Relaxed structures: amorphous La59Si30Al11 oxide

A learned potential made each cell by melting and quenching, and DFT then relaxed it at 0 K.

A cell of the glass, with its volume free (Al4La22O61Si11), relaxed in r2SCAN+rVV10:
98
Lattice="11.3668 0 0 0 11.3668 0 0 0 11.3668" pbc="T T T"
O 2.04 1.487 0.159
Si 0.79 7.644 0.197
La 9.644 10.127 0.3
O 7.25 7.083 0.363
O 8.163 0.461 0.464
O 11.242 3.032 0.472
La 2.183 10.522 0.454
O 9.605 5.328 0.595
O 1.295 6.187 0.748
La 8.703 2.748 0.861
Si 0.771 1.839 1.112
Si 8.486 6.349 1.175
O 4.596 6.751 1.335
O 0.097 0.406 1.43
O 4.339 0.182 1.454
O 0.46 8.664 1.49
O 5.878 9.499 1.453
Al 6.06 7.737 1.569
O 9.295 7.602 1.81
La 5.337 4.034 2.016
O 7.742 5.334 2.245
La 0.119 4.687 2.325
O 6.866 2.39 2.382
O 1.515 2.596 2.397
Si 4.765 10.295 2.408
O 3.384 9.409 2.465
Al 10.641 8.126 2.771
O 9.874 2.915 2.903
La 2.711 7.214 2.9
O 6.577 7.556 3.244
O 4.196 2.443 3.374
O 2.679 4.629 3.371
Si 2.676 2.985 3.527
O 0.215 6.86 3.53
O 9.857 9.347 3.707
Al 7.238 6.003 3.814
O 5.361 10.714 3.873
O 5.85 4.991 4.125
La 6.832 1.754 4.508
Si 9.883 3.059 4.515
O 2.145 2.219 4.841
O 10.965 4.279 4.752
La 7.623 9.084 4.784
O 8.481 6.43 4.983
O 8.411 3.424 5.081
O 3.218 7.462 5.055
La 10.886 10.801 5.198
O 10.539 1.795 5.294
O 8.134 11.306 5.276
La 3.64 0.367 5.444
O 1.837 10.505 5.468
La 10.711 6.408 5.757
La 4.366 5.56 5.885
O 11.321 8.563 6.197
O 1.732 5.086 6.411
La 0.851 2.87 6.633
O 5.671 3.635 6.574
O 5.728 1.028 6.695
La 2.27 8.611 6.747
O 6.16 6.58 6.849
La 7.712 4.843 7.015
O 7.978 9.042 7.044
O 3.499 2.243 7.252
Si 5.125 2.366 7.386
O 3.904 10.176 7.471
O 10.42 10.891 7.515
La 7.933 11.328 7.694
O 7.897 2.416 7.826
O 10.231 3.657 7.854
Si 1.817 5.643 7.93
O 3.236 6.412 8.075
O 0.618 6.726 8.097
O 9.087 6.487 8.274
O 1.054 1.396 8.451
La 10.342 8.66 8.465
Si 9.186 2.726 8.737
La 6.984 7.794 8.786
Al 11.131 0.347 8.911
O 5.308 2.568 9.038
O 1.599 4.454 9.018
Si 4.538 10.134 8.974
O 6.079 10.685 9.1
O 9.717 1.312 9.345
O 6.146 5.215 9.377
O 4.675 8.561 9.482
La 2.772 2.357 9.603
La 10.587 5.259 9.795
O 8.602 9.436 9.777
O 8.83 3.705 9.969
O 3.701 11.108 10.003
Si 5.647 3.868 10.076
O 0.07 10.457 10.097
La 3.773 6.582 10.447
O 10.86 7.581 10.627
O 4.18 4.177 10.793
O 2.115 8.284 10.866
La 6.014 0.499 11.264
O 6.434 3.083 11.259

A cell of the glass, with its volume free (Al4La22O61Si11), relaxed in r2SCAN+rVV10:
98
Lattice="11.3507 0 0 0 11.3507 0 0 0 11.3507" pbc="T T T"
La 10.58 11.285 0.345
O 1.403 1.357 0.481
O 6.71 0.837 0.631
La 4.561 2.344 0.702
O 8.889 3.66 0.719
O 1.474 10.067 0.795
La 3.775 6.354 0.958
O 3.795 0.148 1.05
Si 2.187 0.099 1.291
La 0.056 3.568 1.285
La 11.334 7.809 1.328
O 8.009 8.779 1.299
La 8.207 5.954 1.545
O 3.628 4.12 1.709
O 5.952 5.685 1.709
La 5.727 9.955 1.798
O 10.626 5.621 2.011
O 10.259 1.527 2.084
O 4.337 8.216 2.067
La 8.002 2.057 2.356
O 10.171 9.97 2.407
Si 8.791 9.117 2.732
O 1.696 7.097 2.751
O 1.907 0.358 2.859
O 5.55 2.127 2.89
O 9.34 7.638 3.193
O 0.906 3.891 3.427
O 7.875 4.304 3.361
La 5.277 4.386 3.474
O 7.731 10.008 3.593
La 11.136 0.428 3.995
La 3.208 8.291 4.105
O 4.79 10.187 4.121
La 11.303 6.026 4.228
La 3.765 0.886 4.498
O 8.927 2.233 4.545
Si 1.684 3.357 4.741
O 1.264 9.57 4.718
O 3.332 3.545 4.756
Si 8.438 3.749 4.835
O 1.411 1.813 5.024
O 4.95 6.303 5.052
O 9.481 4.815 5.466
O 7.021 3.859 5.701
O 1.169 4.402 5.897
O 2.07 6.93 5.874
La 6.617 10.129 5.938
O 8.179 8.218 6.114
La 6.95 6.238 6.249
Si 1.293 10.218 6.197
O 11.287 11.105 6.275
O 5.205 0.765 6.431
O 10.651 7.362 6.377
O 2.686 11.016 6.39
La 3.488 5.194 6.546
O 7.905 0.145 7.037
Al 0.913 7.458 7.027
Si 9.38 8.012 7.167
La 6.896 2.163 7.449
O 1.256 9.112 7.42
O 9.262 2.448 7.529
La 10.915 3.918 7.614
O 5.563 5.524 7.831
O 4.135 3.099 7.902
La 10.033 0.387 8.074
O 9.663 9.234 8.144
O 8.783 6.776 8.193
O 6.085 8.714 8.191
La 3.676 0.575 8.263
O 0.896 2.296 8.262
O 0.757 6.577 8.54
O 2.674 5.019 9.041
Si 3.611 3.68 9.303
O 9.196 4.466 9.327
O 3.743 9.661 9.253
O 5.773 0.728 9.445
Al 5.583 5.787 9.534
Si 5.097 8.776 9.495
O 0.943 0.029 9.585
Si 8.744 5.956 9.641
Si 1.36 5.741 9.811
La 1.445 9.186 9.818
O 7.649 2.294 9.943
Al 1.063 1.799 9.951
O 4.638 7.215 9.966
O 2.882 2.455 10.089
O 7.197 6.036 10.158
La 8.247 8.852 10.163
O 8.411 11.199 10.217
O 4.799 4.32 10.258
Si 7.086 0.814 10.392
O 10.58 2.089 10.415
Al 9.118 3.094 10.422
O 0.533 4.507 10.382
O 9.512 6.715 10.825
O 10.606 9.178 10.842
O 5.964 9.325 10.773
O 1.712 6.856 10.943

A cell of the glass, with its volume free (Al4La22O61Si11), relaxed in r2SCAN+rVV10:
98
Lattice="11.3797 0 0 0 11.3797 0 0 0 11.3797" pbc="T T T"
O 0.151 8.032 0.091
O 1.967 10.363 0.057
La 7.327 11.244 0.182
O 7.213 2.288 0.273
O 1.682 5.792 0.316
O 9.709 10.627 0.254
Si 0.208 6.439 0.39
La 0.178 3.349 0.551
O 0.4 0.892 0.871
O 4.756 8.097 1.126
O 5.068 0.34 1.195
O 9.014 4 1.179
La 9.273 8.379 1.313
Si 10.529 11.341 1.427
La 3.389 4.894 1.77
O 4.672 2.825 1.918
O 6.122 5.633 1.87
O 10.989 6.39 1.907
O 7.519 9.84 1.93
O 9.551 1.101 2.104
O 1.544 3.571 2.281
La 1.375 8.486 2.402
Si 4.861 1.284 2.506
La 7.064 3.467 2.536
O 11.028 10.203 2.482
Si 4.393 8.052 2.71
O 3.203 6.955 2.958
O 8.367 7.347 3.155
O 3.692 9.461 3.188
Al 6.851 6.469 3.261
O 6.267 1.406 3.36
O 3.642 0.856 3.494
Si 9.697 1.374 3.735
O 5.635 7.697 3.701
La 9.783 5.307 3.829
O 11.269 1.268 4.095
O 8.979 2.791 4.051
O 7.313 5.082 4.211
La 7.345 9.641 4.226
O 0.555 8.267 4.381
Al 3.928 10.759 4.412
O 8.946 0.156 4.527
La 1.564 2.868 4.659
O 0.391 4.849 4.827
La 11.356 10.439 5.213
O 5.512 10.695 5.16
O 2.56 10.664 5.565
La 7.164 1.59 5.72
O 9.537 6.378 5.936
O 7.155 7.776 5.851
O 3.389 2.87 6.126
La 0.791 6.651 6.205
O 9.419 9.017 6.234
La 4.989 6.609 6.386
O 5.797 4.074 6.55
Si 8.631 7.59 6.487
O 4.053 8.785 6.735
O 0.766 2.221 6.798
O 2.889 5.996 6.889
Si 2.739 9.697 6.917
Si 4.676 3.044 7.09
O 1.289 8.985 7.092
O 7.699 11.052 7.115
O 5.31 1.525 7.219
O 10.574 11.276 7.192
O 8.345 2.709 7.264
Al 9.207 10.29 7.506
La 5.608 10.539 7.821
La 7.754 4.808 7.887
O 8.337 7.277 8.073
La 2.335 1.655 8.178
La 10.311 2.081 8.188
O 3.022 10.677 8.206
O 10.073 4.604 8.271
O 4.077 3.354 8.603
O 5.446 6.209 8.621
O 0.587 6.493 8.696
O 9.361 9.545 9.07
Si 11.231 5.138 9.223
La 3.014 5.787 9.27
Al 8.103 8.391 9.44
O 0.912 3.907 9.51
La 0.748 9.184 9.462
O 0.678 0.406 9.634
O 6.501 9.12 9.7
O 2.876 8.156 9.832
O 5.431 0.268 9.93
O 7.537 4.403 10.236
O 9.613 2.554 10.467
La 4.873 2.405 10.76
O 10.665 5.523 10.756
O 2.55 1.67 10.903
O 8.249 7.47 10.915
La 4.179 9.726 10.868
La 6.133 6.392 10.952
Si 1.468 0.477 11.053
O 4.322 4.797 11.08
Si 8.399 3.359 11.167

A cell of the glass, with its volume free (Al4La22O61Si11), relaxed in r2SCAN+rVV10:
98
Lattice="11.3773 0 0 0 11.3773 0 0 0 11.3773" pbc="T T T"
O 6.876 4.66 0.02
Si 6.706 9.072 0.207
O 6.816 1.658 0.323
Si 2.658 4.922 0.336
O 1.096 5.253 0.511
O 3.719 6.1 0.566
O 5.217 8.521 0.723
Si 3.122 10.954 0.703
O 1.964 0.701 0.87
O 3.105 3.499 0.984
La 8.674 3.424 1.186
O 2.794 9.472 1.4
La 6.041 6.293 1.462
O 7.224 9.884 1.514
O 10.978 10.205 1.462
O 4.402 0.197 1.55
O 0.256 3.263 2.109
Al 0.263 5.034 2.06
O 9.914 5.466 2.263
O 8.756 1.432 2.749
La 6.315 1.548 2.729
O 6.904 3.895 2.739
La 1.002 8.721 2.844
La 9.046 10.419 2.821
La 2.218 2.023 2.884
La 4.781 9.611 2.883
O 7.766 6.775 2.976
O 1.018 6.245 3.08
O 10.043 8.119 3.22
Si 9.352 6.648 3.273
O 5.051 7.177 3.582
O 2.206 10.816 3.66
O 4.41 2.217 3.93
O 6.49 10.822 3.965
O 11.101 10.372 4.426
O 0.803 1.385 4.739
La 6.991 5.205 4.694
Si 1.102 11.159 4.809
O 2.537 3.7 4.874
O 9.474 6.201 4.862
La 9.702 2.136 5.074
Si 4.599 7.409 5.119
O 4.032 8.953 5.197
Si 3.988 3.063 5.26
O 1.249 8.24 5.346
O 7.401 1.377 5.432
La 1.205 5.792 5.354
Si 7.112 11.14 5.449
O 8.491 10.276 5.526
O 5.172 4.091 5.737
O 3.421 6.466 5.658
O 8.411 4.005 5.863
O 11.08 3.978 5.907
La 10.173 8.539 5.969
O 5.836 7.127 6.168
Al 2.548 9.1 6.223
O 1.791 10.769 6.257
O 3.789 2.123 6.578
Al 9.769 5.01 6.553
O 6.112 10.905 6.692
La 1.326 2.478 6.924
O 10.568 1.326 7.065
O 10.693 6.471 7.137
La 6.087 2.036 7.46
O 2.122 4.819 7.561
La 4.385 5.559 7.639
O 3.091 8.956 7.9
O 10.96 9.513 7.913
La 6.17 8.953 7.972
O 9.183 4.449 8.233
O 8.161 7.899 8.203
La 9.614 0.021 8.627
O 5.825 4.12 8.735
La 1.742 10.737 8.786
O 7.612 0.907 8.95
O 1.757 1.64 9.026
Si 1.589 5.177 9.038
O 0.275 4.227 9.228
O 5.183 7.142 9.181
O 1.5 6.724 9.379
La 10.55 7.702 9.375
La 7.407 5.962 9.475
O 5.138 1.335 9.561
Si 10.034 4.286 9.591
O 2.764 4.534 10.05
Al 6.544 0.549 10.303
O 6.512 10.123 10.329
O 11.263 0.184 10.446
O 9.858 2.932 10.475
O 9.662 5.591 10.471
La 3.281 8.12 10.518
O 3.371 10.527 10.53
O 9.634 9.601 10.568
O 0.825 9.11 10.677
La 5.106 3.173 10.786
La 0.839 2.301 10.962
O 7.407 7.642 11.25
Si 11.021 10.127 11.225

A cell of the glass, with its volume free (Al4La22O61Si11), relaxed in r2SCAN+rVV10:
98
Lattice="11.3066 0 0 0 11.3066 0 0 0 11.3066" pbc="T T T"
O 7.132 6.94 0.114
O 10.11 0.547 0.234
O 3.086 2.065 0.235
O 3.555 10.725 0.169
O 8.67 3.78 0.487
La 2.688 4.206 0.508
La 1.298 0.628 0.691
O 4.685 7.747 0.692
O 5.337 5.124 1.038
Si 5.841 6.676 1.041
O 8.874 9.678 1.016
La 10.522 4.739 1.243
Si 9.733 10.973 1.546
O 2.058 8.632 1.644
O 0.706 2.928 1.691
La 4.566 0.989 1.828
O 6.363 2.51 1.758
Al 5.444 3.93 2.319
O 11.075 10.608 2.384
O 8.81 0.565 2.571
O 1.889 5.482 2.609
O 6.082 10.029 2.584
O 3.879 3.285 2.69
O 6.266 7.007 2.653
O 10.028 6.655 2.82
La 4.008 8.402 2.827
La 8.106 8.621 2.967
O 2.631 0.703 3.094
La 0.449 8.382 3.281
La 7.836 2.431 3.613
La 1.646 2.882 3.733
O 6.295 4.321 3.829
O 9.382 4.281 3.856
O 4.272 6.054 3.898
Si 2.629 5.903 4.006
Si 6.031 10.513 4.15
O 5.682 0.813 4.242
Si 9.494 5.883 4.163
Al 6.242 6.053 4.255
O 8.038 6.575 4.516
O 2.148 7.375 4.519
O 9.829 8.981 4.481
O 4.698 9.679 4.635
O 7.386 10.123 4.923
La 10.267 0.025 4.981
O 2.249 4.803 5.148
O 1.305 10.096 5.099
La 3.359 0.176 5.23
O 11.273 2.167 5.17
O 10.474 6.019 5.466
O 8.581 1.833 5.733
La 4.533 4.01 5.936
O 5.985 6.048 6.009
O 2.987 2.226 6.148
La 10.058 3.573 6.376
La 9.195 8.152 6.701
Si 1.25 9.886 6.72
O 9.358 10.488 6.94
O 5.204 10.691 7.019
La 7.287 0.432 7.128
O 0.408 8.585 7.096
La 1.18 6.261 7.164
O 0.737 0.036 7.266
O 5.77 2.518 7.259
O 4.505 7.994 7.424
O 2.789 9.915 7.354
O 3.348 5.455 7.528
Al 5.88 6.932 7.508
Si 4.36 9.539 7.717
O 0.694 3.786 7.916
O 7.238 7.876 8.104
O 10.106 6.323 8.151
La 2.238 1.76 8.276
O 5.616 5.68 8.782
Al 5.323 2.541 8.945
O 9.611 3.45 8.92
Si 4.029 5.268 8.99
La 10.517 10.856 9.149
O 3.943 3.624 9.222
O 4.455 0.993 9.298
Si 11.193 3.411 9.34
O 8.099 11.242 9.334
O 9.687 8.58 9.414
O 4.61 9.674 9.373
O 0.346 1.842 9.601
Si 10.477 7.12 9.559
O 0.786 7.252 9.554
O 6.694 2.967 9.878
La 7.912 5.024 9.981
O 3.279 5.991 10.196
La 7.456 9.089 10.233
O 1.138 10.337 10.261
Si 4.652 11.046 10.332
O 0.489 4.291 10.545
La 2.502 8.454 10.705
O 9.833 6.315 10.813
O 6.055 11.197 11.114
La 7.88 1.599 11.203
